Relaxed surfaces of ZrSeS (P3m1)

Miller indices refer to the conventional cell with roughly a = 3.7 Å, c = 6.0 Å. A slab's termination, or an adsorbate's site, needn't be the most stable one. Unless it was free, the lattice is the bulk crystal's, which may come from another functional.

A (0001) slab (3 S, 3 Se and 3 Zr atoms), relaxed in r2SCAN+rVV10 with the first 3 atoms held:
9
Lattice="3.733 0 0 -1.8665 3.2328 0 0 0 30.0712" pbc="T T F"
S 1.866 1.078 13.532
Zr 0 0 14.919
Se 0 2.155 16.539
S 1.866 1.078 7.497
Zr 0 0 8.884
Se 0 2.155 10.501
S 1.866 1.078 19.571
Zr 0 0 20.959
Se 0 2.155 22.576

A (10-10) slab (5 S, 5 Se and 5 Zr atoms), relaxed in r2SCAN+rVV10 with the first 5 atoms held:
15
Lattice="3.733 0 0 0 6.032 0 0 0 30.0865" pbc="T T F"
Se 1.866 1.619 12.888
S 0 4.644 13.966
Zr 1.866 6.031 15.043
Se 0 1.619 16.121
S 1.866 4.644 17.198
S 0 4.767 7.39
Zr 1.866 5.694 8.668
Se 0 1.473 9.578
S 1.866 4.533 10.836
Zr 0 0.034 11.81
Zr 0 6.004 18.279
Se 1.866 1.685 19.322
S 0 4.699 20.423
Zr 1.866 0.214 21.436
Se 0 1.188 22.915

A (10-11) slab (6 S, 6 Se and 6 Zr atoms), relaxed in r2SCAN+rVV10 with the first 8 atoms held:
18
Lattice="3.733 0 0 1.8665 6.8437 0 0 0 32.5671" pbc="T T F"
S 3.733 0.021 13.199
Se 1.866 3.18 13.67
Zr 1.866 0.735 14.804
S 3.733 5.337 16.048
Se 3.733 1.653 16.519
Zr 1.866 6.051 17.653
S 1.866 3.81 18.898
Se 1.866 0.126 19.368
S 3.733 3.306 7.48
Zr 1.866 3.481 9.042
S 1.866 1.413 10.379
Se 3.733 4.628 10.719
Zr 3.733 2.288 11.975
Zr 3.733 4.504 20.485
S 3.733 2.28 21.644
Se 1.866 5.437 22.274
Zr 1.866 3.064 23.317
Se 3.733 3.016 25.08

A (20-21) slab (10 S, 10 Se and 10 Zr atoms), relaxed in r2SCAN+rVV10 with the first 14 atoms held:
30
Lattice="3.733 0 0 1.8665 12.4896 0 0 0 31.9121" pbc="T T F"
S 1.866 8.917 12.184
Se 1.866 5.438 13.483
Zr 3.733 9.979 13.584
S 3.733 2.254 13.745
Se 1.866 11.264 15.044
Zr 1.866 3.315 15.145
S 3.733 8.081 15.307
Se 3.733 4.601 16.605
Zr 1.866 9.142 16.707
S 1.866 1.417 16.868
Se 3.733 10.428 18.167
Zr 3.733 2.479 18.268
S 1.866 7.244 18.429
Se 1.866 3.764 19.728
S 3.733 4.16 7.431
Zr 1.866 4.698 8.908
S 3.733 10.201 8.971
Se 3.733 6.192 10.287
Zr 1.866 10.689 10.474
S 1.866 2.98 10.675
Se 3.733 12.088 11.922
Zr 3.733 4.188 12.034
Zr 3.733 8.279 19.822
S 3.733 0.586 19.944
Se 1.866 9.603 21.338
Zr 1.866 1.762 21.354
S 3.733 6.386 21.475
Zr 1.866 7.545 22.913
Se 3.733 2.269 23.053
Se 3.733 7.956 24.628

A (10-12) slab (7 S, 7 Se and 7 Zr atoms), relaxed in r2SCAN+rVV10 with the first 11 atoms held:
21
Lattice="3.733 0 0 0 8.8425 0 0 0 31.9009" pbc="T T F"
S 0 5.707 11.911
Se 1.866 8.546 13.374
Zr 1.866 5.865 13.66
S 1.866 3.343 14.116
Se 0 6.182 15.58
Zr 0 3.501 15.865
S 0 0.979 16.321
Se 1.866 3.818 17.785
Zr 1.866 1.138 18.071
S 1.866 7.458 18.527
Se 0 1.455 19.99
S 0 1.846 7.564
Zr 1.866 1.483 9.093
S 1.866 7.934 9.689
Se 0 2.03 11.052
Zr 0 8.252 11.483
Zr 0 7.591 20.254
S 0 5.115 20.619
Se 1.866 7.894 22.242
Zr 1.866 5.311 22.454
Se 0 4.664 24.096

A (01-11) slab (6 S, 6 Se and 6 Zr atoms), relaxed in r2SCAN+rVV10 with the first 6 atoms held:
18
Lattice="3.733 0 0 -1.8665 6.8437 0 0 0 29.7261" pbc="T T F"
S 1.866 1.322 13.199
Zr 0 3.054 13.493
Se 1.866 4.99 13.678
S 0 2.849 16.048
Zr 1.866 4.581 16.343
Se 0 6.518 16.527
S 0 5.169 7.34
Se 1.866 1.772 7.977
Zr 1.866 6.591 8.038
S 1.866 6.594 10.494
Zr 1.866 1.565 10.623
Se 0 3.465 10.815
S 1.866 4.364 18.903
Zr 0 6.068 19.21
Se 0 1.233 19.3
S 0 5.96 21.714
Zr 0 0.957 21.858
Se 1.866 2.521 22.698

A (03-31) slab (11 S, 11 Se and 11 Zr atoms), relaxed in r2SCAN+rVV10 with the first 13 atoms held:
33
Lattice="3.733 0 0 -1.8665 18.3825 0 0 0 27.2009" pbc="T T F"
Zr 0 7.074 11.499
S 0 17.964 11.743
Se 1.866 8.858 12.275
Zr 0 1.136 12.56
S 0 12.026 12.804
Se 1.866 2.921 13.336
Zr 1.866 13.581 13.621
S 0 6.088 13.865
Se 0 15.365 14.397
Zr 1.866 7.643 14.682
S 0 0.15 14.926
Se 0 9.427 15.458
Zr 1.866 1.705 15.743
S 0 5.082 7.352
S 1.866 17.725 8.302
Zr 1.866 6.209 8.464
Se 0 8.142 9.06
Zr 1.866 0.443 9.44
S 1.866 11.78 9.377
Se 0 2.324 10.145
Zr 0 12.895 10.499
S 1.866 5.417 10.797
Se 1.866 14.784 11.207
S 1.866 12.578 15.939
Se 0 3.566 16.462
Zr 0 14.245 16.724
S 1.866 6.65 17.009
Zr 0 8.309 17.784
Se 1.866 15.449 18.025
S 1.866 0.787 18.083
Zr 0 2.485 18.8
Se 1.866 9.509 19.093
Se 1.866 3.707 20.088
